Relaxed structures from a DFT study of an adlayer of CH3CH(CH2)CH3 on Al-terminated Al3Ta(110)

They can include metastable forms and reference structures, such as a clean host or a free molecule. Learned potentials proposed many of the starting structures, and made any amorphous part.

A slab (Al66C32H72Ta18), relaxed in rev-vdW-DF2 with the first 48 atoms held:
188
Lattice="10.8783 0 0 -2.7196 12.8247 0 0 0 27.5" pbc="T T F"
Al 1.36 2.138 6
Al 4.079 2.138 6
Al 6.799 2.138 6
Al 9.518 2.138 6
Al -1.36 6.412 6
Al 1.36 6.412 6
Al 4.079 6.412 6
Al 6.799 6.412 6
Al -1.36 10.687 6
Al 1.36 10.687 6
Al 4.079 10.687 6
Al 6.799 10.687 6
Al 0 0 7.36
Ta 2.72 0 7.36
Al 5.439 0 7.36
Ta 8.159 0 7.36
Ta 0 4.275 7.36
Al 2.72 4.275 7.36
Ta 5.439 4.275 7.36
Al 8.159 4.275 7.36
Al 0 8.55 7.36
Ta 2.72 8.55 7.36
Al 5.439 8.55 7.36
Ta 8.159 8.55 7.36
Al 1.36 2.138 8.72
Al 4.079 2.138 8.72
Al 6.799 2.138 8.72
Al 9.518 2.138 8.72
Al -1.36 6.412 8.72
Al 1.36 6.412 8.72
Al 4.079 6.412 8.72
Al 6.799 6.412 8.72
Al -1.36 10.687 8.72
Al 1.36 10.687 8.72
Al 4.079 10.687 8.72
Al 6.799 10.687 8.72
Ta 0 0 10.079
Al 2.72 0 10.079
Ta 5.439 0 10.079
Al 8.159 0 10.079
Al 0 4.275 10.079
Ta 2.72 4.275 10.079
Al 5.439 4.275 10.079
Ta 8.159 4.275 10.079
Ta 0 8.55 10.079
Al 2.72 8.55 10.079
Ta 5.439 8.55 10.079
Al 8.159 8.55 10.079
Al 4.097 2.143 11.319
Al 9.511 6.419 11.342
Al 1.336 6.43 11.435
Al 1.366 10.69 11.35
Al 6.808 10.679 11.358
Al 6.799 2.125 11.473
Al 9.518 2.141 11.474
Al 1.384 2.155 11.454
Al 4.068 6.412 11.48
Al 6.803 6.394 11.49
Al -1.362 10.705 11.527
Al 4.097 10.668 11.48
Ta -0.026 4.29 12.708
Ta 5.421 4.264 12.734
Ta 8.156 8.541 12.734
Ta 5.487 12.807 12.726
Ta 2.782 0.013 12.751
Ta 2.693 8.54 12.767
Al -0.022 8.565 12.94
Al 2.774 12.793 12.906
Al 2.692 4.379 12.953
Al 0.071 0.029 13.12
Al 8.127 4.189 13.052
Al 5.41 8.474 13.063
Al 4.095 2.192 13.871
Al 9.483 6.406 13.925
Al 1.342 10.666 13.925
Al 6.823 10.674 13.92
Al 1.38 2.232 14.219
Al 1.306 6.445 14.172
Al 6.783 2.021 14.301
Al 9.513 2.078 14.301
Al 6.829 6.455 14.324
Al 4.084 10.736 14.267
Al 4.041 6.348 14.48
Al -1.343 10.518 14.549
H 3.229 0.347 15.463
H 5.567 0.473 15.858
H -0.65 6.849 15.949
H 2.129 8.547 15.876
H 6.092 9.526 15.924
C 5.773 1.536 16.035
H 4.773 2.028 16.016
C 0.378 6.413 15.998
H 4.26 4.524 16.052
C 1.923 2.447 16.17
C 9.264 2.673 16.245
H 9.838 3.614 16.214
H 2.64 5.103 16.201
H 8.761 5.24 16.211
H 0.233 5.343 16.232
C 3.786 11.033 16.25
H 2.924 2.896 16.272
H 8.215 2.999 16.327
C 3.686 5.429 16.34
C 6.578 6.641 16.331
H 5.835 7.443 16.439
H 0.527 9.109 16.377
H 4.268 12.006 16.44
C 2.972 0.187 16.525
H 8.216 9.887 16.473
H 2.708 11.166 16.458
H 6.83 12.799 16.481
H 1.236 3.208 16.587
H 6.053 5.718 16.598
C -1.781 10.54 16.583
H -0.048 11.969 16.599
H 0.915 0.627 16.683
C 1.42 8.56 16.72
H -2.2 11.559 16.667
H 3.929 9.016 16.946
C 5.872 9.881 16.949
C 1.859 1.128 16.951
H 8.376 7.664 16.997
H 3.879 0.329 17.113
H 6.28 3.887 17.118
C 1.091 7.14 17.134
H 6.36 10.851 17.096
H 2.048 6.635 17.241
C 4.382 9.988 17.186
C 8.546 5.521 17.252
C 7.748 6.805 17.307
H 7.386 1.639 17.424
H -0.071 1.966 17.429
C 9.412 0.402 17.488
C 6.305 1.755 17.464
C 9.727 1.895 17.484
H 1.879 9.116 17.542
H 6.346 9.161 17.622
H 7.951 4.71 17.681
H 8.386 0.169 17.802
H 9.488 5.561 17.803
H -0.996 9.028 17.842
H 0.93 10.798 17.834
C 5.972 3.167 17.886
C 3.951 5.611 17.881
H 4.885 3.235 17.998
H 4.968 5.235 18.035
C -1.186 10.101 17.958
H 4.72 7.631 18.053
H 3.051 12.579 18.226
H 7.358 12.697 18.186
H 3.08 3.653 18.339
C 1.865 1.347 18.48
C 0.407 7.046 18.506
H -0.61 7.455 18.509
C 0.1 10.717 18.537
C 5.792 0.798 18.55
H 1.98 4.994 18.619
C 3.999 6.983 18.551
H 3.042 7.51 18.604
C 3.032 4.688 18.691
C 4.141 10.285 18.675
H 2.888 1.507 18.847
H 1.277 2.225 18.779
C 9.383 2.533 18.841
H 6.425 3.452 18.849
H 0.335 6.003 18.849
C 7.334 6.996 18.779
H 7.686 9.79 18.839
H 4.782 1.073 18.885
H 9.77 3.561 18.909
H 3.072 10.404 18.909
H -0.082 11.718 18.947
H 1.454 0.478 19.015
H 8.304 2.568 19.042
H 6.719 7.883 18.965
H 4.654 11.213 18.969
H 6.76 6.12 19.122
C 8.649 10.245 19.083
H 0.989 7.596 19.264
H 4.538 9.477 19.309
H 8.469 11.308 19.311
H 6.448 0.862 19.436
H 8.228 7.072 19.419
H 0.434 10.084 19.376
H 4.345 6.848 19.589
H 9.847 1.947 19.651
H 3.312 4.698 19.758
H -1.856 9.773 20.007

A slab (Al66C36H81Ta18), relaxed in rev-vdW-DF2 with the first 48 atoms held:
201
Lattice="10.8783 0 0 -2.7196 12.8247 0 0 0 27.5" pbc="T T F"
Al 1.36 2.138 6
Al 4.079 2.138 6
Al 6.799 2.138 6
Al 9.518 2.138 6
Al -1.36 6.412 6
Al 1.36 6.412 6
Al 4.079 6.412 6
Al 6.799 6.412 6
Al -1.36 10.687 6
Al 1.36 10.687 6
Al 4.079 10.687 6
Al 6.799 10.687 6
Al 0 0 7.36
Ta 2.72 0 7.36
Al 5.439 0 7.36
Ta 8.159 0 7.36
Ta 0 4.275 7.36
Al 2.72 4.275 7.36
Ta 5.439 4.275 7.36
Al 8.159 4.275 7.36
Al 0 8.55 7.36
Ta 2.72 8.55 7.36
Al 5.439 8.55 7.36
Ta 8.159 8.55 7.36
Al 1.36 2.138 8.72
Al 4.079 2.138 8.72
Al 6.799 2.138 8.72
Al 9.518 2.138 8.72
Al -1.36 6.412 8.72
Al 1.36 6.412 8.72
Al 4.079 6.412 8.72
Al 6.799 6.412 8.72
Al -1.36 10.687 8.72
Al 1.36 10.687 8.72
Al 4.079 10.687 8.72
Al 6.799 10.687 8.72
Ta 0 0 10.079
Al 2.72 0 10.079
Ta 5.439 0 10.079
Al 8.159 0 10.079
Al 0 4.275 10.079
Ta 2.72 4.275 10.079
Al 5.439 4.275 10.079
Ta 8.159 4.275 10.079
Ta 0 8.55 10.079
Al 2.72 8.55 10.079
Ta 5.439 8.55 10.079
Al 8.159 8.55 10.079
Al -1.355 6.417 11.308
Al 6.802 10.674 11.331
Al 1.348 2.118 11.371
Al 9.511 2.129 11.363
Al 4.049 6.431 11.371
Al 4.067 2.134 11.508
Al 6.793 2.15 11.497
Al 6.78 6.415 11.464
Al -1.341 10.682 11.493
Al 1.386 10.702 11.502
Al 4.083 10.684 11.479
Al 1.334 6.437 11.684
Ta -0.069 4.241 12.702
Ta 8.164 8.562 12.745
Ta -0.003 12.814 12.725
Ta 5.464 12.821 12.732
Ta 5.389 4.306 12.75
Ta 2.738 8.595 12.838
Al 8.165 12.765 12.834
Al 2.682 4.184 12.897
Al 5.445 8.527 12.922
Al 8.101 4.267 12.999
Al 5.45 0.064 13.133
Al -0.004 8.774 13.112
Al -1.331 6.475 13.841
Al 3.928 6.413 13.945
Al 6.838 10.685 13.9
Al 1.346 1.988 13.979
Al 9.578 2.064 13.98
Al 6.763 6.428 14.216
Al 4.136 10.652 14.26
Al 6.861 2.19 14.373
Al 4.029 2.245 14.468
Al 1.4 10.773 14.472
Al -1.437 11.049 14.511
H 0.592 4.659 14.858
H 1.974 3.82 15.628
C 0.082 1.921 15.722
Al 2.129 7.799 15.726
H 8.201 8.346 15.74
C 0.986 4.255 15.835
H -0.756 5.804 15.848
H 5.477 12.781 15.827
H 8.088 3.784 15.907
H 5.602 9.429 15.911
H 10.122 1.253 15.998
H 0.937 1.316 16.085
H -0.451 8.488 16.082
C 4.756 10.101 16.128
H 6.92 11.802 16.104
C 7.356 3.013 16.211
C 6.517 6.413 16.199
H 1.292 12.447 16.156
H 6.427 3.579 16.326
H 9.881 3.664 16.276
H 5.497 6.042 16.333
H 2.886 11.796 16.296
C 1.825 11.51 16.376
C 3.708 2.075 16.537
C 0.009 3.262 16.454
H 1.147 5.138 16.46
H 7.139 5.549 16.49
H 3.962 9.427 16.489
C -1.314 11.386 16.544
H -0.677 12.286 16.493
H 2.873 1.351 16.584
H 8.86 6.769 16.627
H 7.341 9.592 16.589
H -0.596 10.553 16.604
C 6.017 12.207 16.599
H 4.784 4.521 16.655
C 0.381 8.093 16.681
C 7.775 8.597 16.723
H 4.6 1.474 16.778
C -1.151 6.15 16.824
H 3.04 5.849 17.01
H 6.491 0.671 17.221
H 4.235 7.092 17.162
C 6.727 7.571 17.176
H 5.77 8.111 17.226
C 5.131 11.131 17.194
C 3.162 6.911 17.285
H 0.718 8.922 17.322
H 9.077 0.063 17.382
H 8.764 1.919 17.38
H 9.386 5.257 17.352
H 8.601 8.711 17.427
C 7.787 2.392 17.549
H 2.608 3.691 17.455
H 4.204 11.64 17.478
C -0.082 6.92 17.566
C 3.523 3.122 17.657
C 4.652 4.116 17.664
H 0.771 6.246 17.707
H 7.767 11.016 17.667
H -0.003 0.668 17.806
H 0.523 10.606 17.82
C 1.479 11.128 17.837
C -2.115 11.393 17.875
C 6.836 1.313 18.04
C 0.192 3.155 17.971
H 5.581 3.636 17.964
H 2.888 9.448 18.019
H 1.155 2.719 18.231
H 3.238 0.195 18.279
H 10.301 2.526 18.426
H 0.124 4.145 18.441
H 4.476 4.949 18.352
H 6.491 9.871 18.436
H 5.952 1.771 18.493
H 8.683 4.184 18.504
C 5.693 10.61 18.535
C -2.294 12.772 18.497
H 7.877 6.41 18.632
C 6.964 7.011 18.585
H -1.06 9.601 18.61
C 2.431 10.242 18.614
C 7.977 3.378 18.72
C 1.263 12.353 18.709
H 4.918 0.083 18.825
H 1.384 0.347 18.849
H 7.306 0.683 18.813
C 2.779 7.096 18.797
H 1.94 7.795 18.838
H 6.135 6.349 18.864
H 7.034 3.849 19.025
H 1.698 5.162 18.977
C -0.548 7.23 19.001
H -1.504 7.753 19.037
C -1.556 10.493 18.992
C 3.38 2.559 19.086
H 4.507 8.42 19.086
H 4.913 10.152 19.145
H 3.228 10.841 19.069
H 6.089 11.456 19.122
H 2.575 1.825 19.198
H 7.034 7.806 19.347
H 4.306 2.08 19.428
H 1.885 9.775 19.45
H 7.923 12.713 19.379
H 0.186 7.841 19.545
H 8.365 2.834 19.598
C 2.329 5.841 19.558
H -0.674 6.289 19.562
C 3.901 7.707 19.646
H -0.83 11.028 19.62
H 8.505 10.165 19.658
H 0.932 12.065 19.721
H 3.164 3.377 19.784
H 3.2 5.27 19.901
H 4.578 6.926 20.018
H 1.768 6.129 20.462
H 3.488 8.223 20.529

A slab (Al66C36H81Ta18), relaxed in rev-vdW-DF2 with the first 48 atoms held:
201
Lattice="10.8783 0 0 -2.7196 12.8247 0 0 0 27.5" pbc="T T F"
Al 1.36 2.138 6
Al 4.079 2.138 6
Al 6.799 2.138 6
Al 9.518 2.138 6
Al -1.36 6.412 6
Al 1.36 6.412 6
Al 4.079 6.412 6
Al 6.799 6.412 6
Al -1.36 10.687 6
Al 1.36 10.687 6
Al 4.079 10.687 6
Al 6.799 10.687 6
Al 0 0 7.36
Ta 2.72 0 7.36
Al 5.439 0 7.36
Ta 8.159 0 7.36
Ta 0 4.275 7.36
Al 2.72 4.275 7.36
Ta 5.439 4.275 7.36
Al 8.159 4.275 7.36
Al 0 8.55 7.36
Ta 2.72 8.55 7.36
Al 5.439 8.55 7.36
Ta 8.159 8.55 7.36
Al 1.36 2.138 8.72
Al 4.079 2.138 8.72
Al 6.799 2.138 8.72
Al 9.518 2.138 8.72
Al -1.36 6.412 8.72
Al 1.36 6.412 8.72
Al 4.079 6.412 8.72
Al 6.799 6.412 8.72
Al -1.36 10.687 8.72
Al 1.36 10.687 8.72
Al 4.079 10.687 8.72
Al 6.799 10.687 8.72
Ta 0 0 10.079
Al 2.72 0 10.079
Ta 5.439 0 10.079
Al 8.159 0 10.079
Al 0 4.275 10.079
Ta 2.72 4.275 10.079
Al 5.439 4.275 10.079
Ta 8.159 4.275 10.079
Ta 0 8.55 10.079
Al 2.72 8.55 10.079
Ta 5.439 8.55 10.079
Al 8.159 8.55 10.079
Al 4.08 10.693 11.349
Al 1.354 2.112 11.383
Al 9.516 2.136 11.383
Al 1.367 6.414 11.368
Al 4.074 6.379 11.389
Al 6.788 10.672 11.375
Al 4.08 2.131 11.518
Al 6.8 2.168 11.508
Al -1.359 6.447 11.48
Al 6.8 6.398 11.51
Al -1.368 10.686 11.495
Al 1.365 10.724 11.499
Ta 2.692 0.007 12.733
Ta 0.008 4.322 12.731
Ta 2.717 8.579 12.714
Ta 8.134 8.566 12.706
Ta 8.142 0.046 12.798
Ta 5.429 4.28 12.762
Al 2.712 4.17 12.907
Al 5.418 8.406 12.891
Al 8.142 12.709 12.899
Al 5.41 0.222 13.116
Al 8.154 4.479 13.139
Al -0.007 8.761 13.091
Al 4.079 10.625 13.911
Al 1.359 2.042 13.99
Al 9.612 2.192 13.998
Al 4.076 6.317 14.005
Al 1.438 6.409 13.986
Al 6.764 10.512 13.961
Al -1.315 6.61 14.291
Al 1.396 10.902 14.437
Al 6.836 2.445 14.52
Al -1.428 10.87 14.499
Al 4.028 2.416 14.612
Al 6.763 6.66 14.575
H 5.813 12.795 14.801
H 2.847 8.733 15.633
C 5.438 10.28 15.645
H 10.347 0.452 15.738
C 0.029 1.392 15.666
H 0.276 4.216 15.66
H 2.138 4.948 15.743
C 2.787 5.826 15.671
H 4.219 12.636 15.72
H 1.068 1.029 15.83
C 5.308 12.699 15.813
H 3.767 5.367 15.916
H 5.937 9.327 15.887
H 4.383 10.097 15.943
H 4.311 7.868 16.108
H -0.341 8.124 16.08
H 1.629 3.212 16.219
C -1.06 7.299 16.201
H 2.238 12.404 16.237
H 8.283 0.805 16.31
H 9.272 4.757 16.26
H 7.015 11.559 16.276
H 7.673 3.752 16.448
H 8.849 7.786 16.386
C 3.3 8.126 16.437
H 8.35 9.701 16.402
C 1.592 11.524 16.415
C 5.926 11.479 16.438
C 0.632 3.59 16.496
H 1.409 7.204 16.52
C -1.735 10.464 16.519
H 0.588 11.952 16.541
H 2.949 1.349 16.631
H 9.554 2.753 16.614
C 7.043 2.867 16.595
H 5.19 6.351 16.613
C 6.281 6.455 16.627
C 3.758 2.098 16.681
C -0.285 2.416 16.745
H 6.026 3.26 16.701
H 6.616 5.407 16.676
C 2.451 6.901 16.696
H -0.83 9.863 16.678
H 4.654 1.484 16.842
H 1.098 8.92 17.112
H 0.311 6.004 17.174
C 9.273 5.174 17.278
C -0.703 6.37 17.345
H 3.402 8.733 17.333
H 0.748 4.211 17.388
H 4.74 4.723 17.523
H 8.253 5.452 17.516
H 3.083 10.481 17.496
H 1.895 0.155 17.595
H 6.277 0.329 17.552
H 8.435 1.637 17.706
H 5.519 9.025 17.689
C 2.049 10.798 17.693
H 7.927 11.797 17.707
H 2.576 3.533 17.756
H 7.643 7.628 17.843
C -2.042 11.205 17.837
C 7.477 2.131 17.899
C 3.492 2.969 17.943
C 5.678 11.451 17.949
H 9.592 4.398 17.977
C 6.654 7.162 17.97
C 1.235 9.557 17.988
C 2.558 6.417 18.145
C -0.103 1.942 18.187
H 4.625 11.257 18.172
C 6.501 1.062 18.33
C 4.54 3.995 18.312
H 2.033 5.468 18.311
C -1.016 12.192 18.329
H 10.273 0.987 18.395
H 0.959 1.819 18.404
H 3.604 6.263 18.413
C 5.689 8.25 18.431
H 0.242 9.83 18.35
H 6.272 10.683 18.438
H 5.947 12.416 18.399
H 5.559 1.519 18.633
H 5.487 3.527 18.572
H -0.072 11.716 18.571
H 4.719 7.816 18.698
H 7.917 9.399 18.692
C -0.721 6.943 18.771
H 2.14 7.151 18.843
H 1.717 8.979 18.789
H -0.491 2.693 18.891
H -0.017 7.767 18.901
H 1.824 12.634 18.947
H 7.262 5.298 19.026
C 8.571 10.223 18.993
C 2.096 11.583 19.042
H 2.745 1.223 19.116
H 8.421 3.766 19.115
H 9.163 7.306 19.053
H 6.886 0.526 19.206
C 7.757 2.908 19.215
H 4.204 4.538 19.207
C 6.731 6.231 19.197
C 3.233 2.186 19.257
H 6.076 8.726 19.345
H -1.387 12.663 19.252
H -1.373 9.775 19.36
H 5.721 5.977 19.547
H -0.444 6.152 19.492
H 3.096 11.531 19.495
H 6.841 3.246 19.715
H 4.166 1.999 19.809
H 8.107 10.746 19.847
H 1.41 11.135 19.776
H 8.242 2.203 19.91
H 2.599 2.795 19.925
H 7.233 6.755 20.028

A slab (Al66C36H81Ta18), relaxed in rev-vdW-DF2 with the first 48 atoms held:
201
Lattice="10.8783 0 0 -2.7196 12.8247 0 0 0 27.5" pbc="T T F"
Al 1.36 2.138 6
Al 4.079 2.138 6
Al 6.799 2.138 6
Al 9.518 2.138 6
Al -1.36 6.412 6
Al 1.36 6.412 6
Al 4.079 6.412 6
Al 6.799 6.412 6
Al -1.36 10.687 6
Al 1.36 10.687 6
Al 4.079 10.687 6
Al 6.799 10.687 6
Al 0 0 7.36
Ta 2.72 0 7.36
Al 5.439 0 7.36
Ta 8.159 0 7.36
Ta 0 4.275 7.36
Al 2.72 4.275 7.36
Ta 5.439 4.275 7.36
Al 8.159 4.275 7.36
Al 0 8.55 7.36
Ta 2.72 8.55 7.36
Al 5.439 8.55 7.36
Ta 8.159 8.55 7.36
Al 1.36 2.138 8.72
Al 4.079 2.138 8.72
Al 6.799 2.138 8.72
Al 9.518 2.138 8.72
Al -1.36 6.412 8.72
Al 1.36 6.412 8.72
Al 4.079 6.412 8.72
Al 6.799 6.412 8.72
Al -1.36 10.687 8.72
Al 1.36 10.687 8.72
Al 4.079 10.687 8.72
Al 6.799 10.687 8.72
Ta 0 0 10.079
Al 2.72 0 10.079
Ta 5.439 0 10.079
Al 8.159 0 10.079
Al 0 4.275 10.079
Ta 2.72 4.275 10.079
Al 5.439 4.275 10.079
Ta 8.159 4.275 10.079
Ta 0 8.55 10.079
Al 2.72 8.55 10.079
Ta 5.439 8.55 10.079
Al 8.159 8.55 10.079
Al 9.506 6.416 11.31
Al 6.798 10.668 11.342
Al 1.35 2.122 11.372
Al 9.509 2.132 11.358
Al 4.044 6.436 11.39
Al 4.082 10.679 11.449
Al 4.078 2.138 11.485
Al 6.798 2.149 11.517
Al 6.775 6.414 11.467
Al -1.361 10.682 11.511
Al 1.381 10.708 11.485
Al 1.328 6.446 11.683
Ta -0.069 4.249 12.702
Ta 8.144 8.537 12.727
Ta 0.013 12.819 12.734
Ta 5.478 12.819 12.734
Ta 5.399 4.314 12.754
Ta 2.715 8.625 12.81
Al -2.709 12.781 12.822
Al 2.684 4.195 12.908
Al 5.425 8.53 12.903
Al 8.103 4.284 13.017
Al 5.465 0.006 13.138
Al -0.028 8.877 13.121
Al -1.294 6.506 13.848
Al 6.928 10.679 13.913
Al 1.346 2.013 13.992
Al 9.575 2.073 13.97
Al 3.883 6.435 13.985
Al 6.78 6.491 14.237
Al 4.153 10.692 14.161
Al 4.091 2.133 14.297
Al 6.883 2.198 14.437
Al 1.426 10.717 14.669
Al -1.284 11.444 14.728
H 0.655 4.665 15.027
C 0.149 1.864 15.742
H 2.055 3.836 15.742
H 10.108 1.27 15.94
H -0.925 5.493 15.91
H -0.407 8.008 15.874
H 5.253 9.183 15.892
H 5.589 12.606 15.9
H 8.193 3.708 15.973
C 1.057 4.226 15.972
C 4.507 9.983 16.016
H 0.909 1.155 16.12
H 4.513 4.415 16.107
Al 2.182 7.297 16.051
H 5.217 6.203 16.164
C 6.29 6.443 16.186
H 7.151 9.173 16.185
C 3.654 1.916 16.277
C 7.42 2.989 16.303
H 3.56 9.471 16.25
H 6.819 11.389 16.264
H 3.814 0.834 16.378
H 2.573 2.062 16.387
H 9.974 3.56 16.42
C 0.111 3.17 16.543
H 6.554 3.636 16.497
H 6.75 5.479 16.46
H 8.673 6.523 16.552
C 0.319 7.69 16.641
H 8.355 10.529 16.647
H 2.344 11.993 16.579
H 1.194 5.056 16.68
H 8.51 8.198 16.657
C -1.679 11.214 16.722
C 1.514 11.276 16.739
C 5.951 11.92 16.684
C 9.516 5.897 16.84
H 0.626 11.913 16.796
C 7.531 8.54 17.001
H -0.844 10.55 16.984
H 0.608 8.626 17.14
C 4.859 10.965 17.118
C 4.274 4.162 17.151
H 3.967 11.58 17.244
H 6.579 0.602 17.297
H 5.433 2.409 17.254
C 6.501 7.47 17.303
H 8.895 1.906 17.417
C 4.387 2.678 17.373
H 3.26 4.518 17.357
H 9.102 5.054 17.393
H 5.556 8.019 17.379
H 6.318 12.514 17.525
H 10.831 0.04 17.58
C 7.894 2.319 17.613
C -0.324 6.679 17.622
H 2.261 0.856 17.722
H 4.073 6.521 17.727
H 4.956 4.709 17.813
C 3.205 7.179 17.812
H 3.639 8.191 17.789
H 7.712 9.169 17.879
C -2 12.155 17.918
C 0.347 2.987 18.044
H 0.446 5.967 17.955
H 2.48 9.785 17.974
C 7.04 1.162 18.119
C 1.769 10.606 18.138
H 1.403 2.788 18.246
H -0.204 9.54 18.373
C 1.853 0.172 18.462
H -0.235 2.15 18.452
H 5.983 9.667 18.494
C 5.121 10.334 18.489
H 0.066 3.894 18.596
H 7.657 0.479 18.72
H 8.763 4.053 18.72
H 7.522 6.109 18.693
C 6.678 6.805 18.675
H 6.245 1.509 18.783
C 4.034 2.375 18.837
C 7.997 3.278 18.814
H 9.168 7.942 18.804
H 4.263 9.741 18.811
H 7.36 10.867 18.837
H -0.042 12.384 18.82
H 1.965 4.9 18.908
H 5.777 6.234 18.946
C -0.941 7.176 18.944
C 0.595 10.011 18.944
H 3.305 12.058 18.854
H 7.029 3.774 18.983
H 4.135 1.314 19.085
H 3.017 2.689 19.102
C 8.269 11.399 19.108
C 2.558 6.995 19.208
H 1.546 7.408 19.177
C 2.403 11.552 19.182
H 1.499 0.768 19.316
H 5.285 11.107 19.256
H 4.715 2.94 19.497
H 9.468 6.322 19.458
H 6.84 7.557 19.467
H -1.907 10.669 19.535
H 1.686 12.321 19.491
H -0.192 7.579 19.633
H 1.002 9.264 19.636
H 0.126 10.772 19.576
H 8.24 2.706 19.726
C 2.45 5.538 19.654
H 3.448 5.115 19.85
H 8.007 12.111 19.91
H 2.653 10.979 20.09
H 3.255 8.847 20.175
C 3.304 7.759 20.314
H 4.366 7.471 20.352
H 1.868 5.462 20.587
H 2.86 7.536 21.298

A slab (Al66C36H81Ta18), relaxed in rev-vdW-DF2 with the first 48 atoms held:
201
Lattice="10.8783 0 0 -2.7196 12.8247 0 0 0 27.5" pbc="T T F"
Al 1.36 2.138 6
Al 4.079 2.138 6
Al 6.799 2.138 6
Al 9.518 2.138 6
Al -1.36 6.412 6
Al 1.36 6.412 6
Al 4.079 6.412 6
Al 6.799 6.412 6
Al -1.36 10.687 6
Al 1.36 10.687 6
Al 4.079 10.687 6
Al 6.799 10.687 6
Al 0 0 7.36
Ta 2.72 0 7.36
Al 5.439 0 7.36
Ta 8.159 0 7.36
Ta 0 4.275 7.36
Al 2.72 4.275 7.36
Ta 5.439 4.275 7.36
Al 8.159 4.275 7.36
Al 0 8.55 7.36
Ta 2.72 8.55 7.36
Al 5.439 8.55 7.36
Ta 8.159 8.55 7.36
Al 1.36 2.138 8.72
Al 4.079 2.138 8.72
Al 6.799 2.138 8.72
Al 9.518 2.138 8.72
Al -1.36 6.412 8.72
Al 1.36 6.412 8.72
Al 4.079 6.412 8.72
Al 6.799 6.412 8.72
Al -1.36 10.687 8.72
Al 1.36 10.687 8.72
Al 4.079 10.687 8.72
Al 6.799 10.687 8.72
Ta 0 0 10.079
Al 2.72 0 10.079
Ta 5.439 0 10.079
Al 8.159 0 10.079
Al 0 4.275 10.079
Ta 2.72 4.275 10.079
Al 5.439 4.275 10.079
Ta 8.159 4.275 10.079
Ta 0 8.55 10.079
Al 2.72 8.55 10.079
Ta 5.439 8.55 10.079
Al 8.159 8.55 10.079
Al -1.356 6.417 11.308
Al 6.801 10.674 11.331
Al 1.348 2.118 11.371
Al 9.511 2.129 11.363
Al 4.049 6.431 11.372
Al 4.067 2.134 11.508
Al 6.792 2.15 11.497
Al 6.78 6.416 11.463
Al -1.342 10.682 11.493
Al 1.385 10.702 11.502
Al 4.082 10.684 11.478
Al 1.334 6.437 11.684
Ta -0.069 4.242 12.702
Ta 5.389 4.306 12.75
Ta 8.162 8.562 12.744
Ta -0.004 12.814 12.726
Ta 5.463 12.82 12.733
Ta 2.737 8.595 12.839
Al 8.164 12.765 12.834
Al 2.681 4.183 12.898
Al 5.444 8.527 12.919
Al 8.101 4.267 13
Al 5.449 0.065 13.134
Al -0.006 8.774 13.111
Al -1.333 6.476 13.84
Al 3.923 6.412 13.946
Al 6.836 10.684 13.9
Al 1.346 1.988 13.98
Al 9.577 2.064 13.979
Al 6.763 6.429 14.212
Al 4.133 10.654 14.256
Al 6.861 2.191 14.375
Al 4.029 2.248 14.47
Al 1.397 10.771 14.473
Al -1.44 11.048 14.511
H 0.587 4.658 14.86
H 1.969 3.821 15.63
C 0.084 1.917 15.721
Al 2.116 7.788 15.732
H 8.198 8.335 15.744
C 0.979 4.253 15.837
H -0.775 5.79 15.85
H 5.471 12.777 15.827
H 8.069 3.788 15.917
H 5.586 9.421 15.907
H 10.127 1.245 15.993
H 0.941 1.315 16.086
H -0.466 8.476 16.078
C 4.745 10.098 16.125
H 6.914 11.795 16.101
C 7.343 3.01 16.218
C 6.491 6.418 16.191
H 1.288 12.446 16.158
H 6.409 3.566 16.337
H 9.874 3.655 16.271
H 5.461 6.064 16.311
H 2.88 11.792 16.299
C 1.818 11.508 16.377
C 3.709 2.078 16.539
C 0.004 3.257 16.452
H 1.137 5.136 16.464
H 7.092 5.542 16.488
H 3.945 9.429 16.484
C -1.319 11.38 16.545
H -0.678 12.277 16.497
H 2.875 1.353 16.584
H 8.839 6.755 16.626
H 7.331 9.587 16.576
H -0.605 10.544 16.603
C 6.012 12.2 16.597
H 4.787 4.531 16.679
C 0.363 8.082 16.682
C 7.763 8.592 16.722
H 4.601 1.478 16.779
C -1.17 6.138 16.824
H 3.03 5.848 17.025
H 6.483 0.665 17.223
H 4.218 7.098 17.182
C 6.71 7.57 17.173
H 5.756 8.115 17.228
C 5.125 11.125 17.192
C 3.146 6.911 17.301
H 0.697 8.913 17.323
H 9.074 0.056 17.38
H 8.755 1.912 17.378
H 9.367 5.246 17.354
H 8.582 8.711 17.433
H 2.604 3.691 17.457
H 4.199 11.636 17.477
C 7.78 2.384 17.552
C -0.104 6.91 17.567
C 3.519 3.121 17.662
C 4.646 4.118 17.683
H 0.75 6.237 17.713
H 7.761 11.009 17.664
H -0.01 0.662 17.803
H 0.516 10.601 17.818
C 1.472 11.122 17.836
C -2.122 11.387 17.874
C 6.83 1.305 18.042
C 0.183 3.15 17.969
H 5.573 3.637 17.989
H 2.876 9.439 18.02
H 1.148 2.718 18.231
H 3.23 0.19 18.278
H 10.295 2.516 18.423
H 0.109 4.14 18.44
H 4.462 4.945 18.375
H 6.487 9.864 18.43
H 5.947 1.762 18.499
H 8.678 4.173 18.512
C 5.686 10.602 18.531
C -2.303 12.766 18.496
H 7.85 6.394 18.625
C 6.943 7.004 18.58
H -1.066 9.596 18.611
C 2.423 10.237 18.613
C 7.973 3.366 18.727
C 1.254 12.347 18.709
H 4.91 0.077 18.827
H 1.375 0.341 18.849
H 7.3 0.672 18.813
C 2.757 7.094 18.812
H 6.108 6.349 18.857
H 1.919 7.794 18.853
H 7.031 3.834 19.038
H 1.673 5.161 18.986
C -0.573 7.223 18.999
H -1.53 7.745 19.033
C -1.563 10.489 18.993
C 3.369 2.553 19.087
H 4.484 8.418 19.109
H 4.907 10.14 19.138
H 3.224 10.835 19.062
H 6.08 11.446 19.121
H 2.565 1.817 19.193
H 7.021 7.796 19.344
H 4.294 2.074 19.432
H 7.912 12.707 19.376
H 0.159 7.835 19.545
H 1.88 9.775 19.453
H 8.365 2.818 19.601
C 2.305 5.838 19.57
H -0.7 6.282 19.562
H -0.838 11.026 19.621
C 3.878 7.702 19.665
H 8.498 10.161 19.657
H 0.922 12.059 19.721
H 3.149 3.368 19.788
H 3.174 5.264 19.913
H 4.556 6.919 20.033
H 1.742 6.125 20.473
H 3.465 8.213 20.551
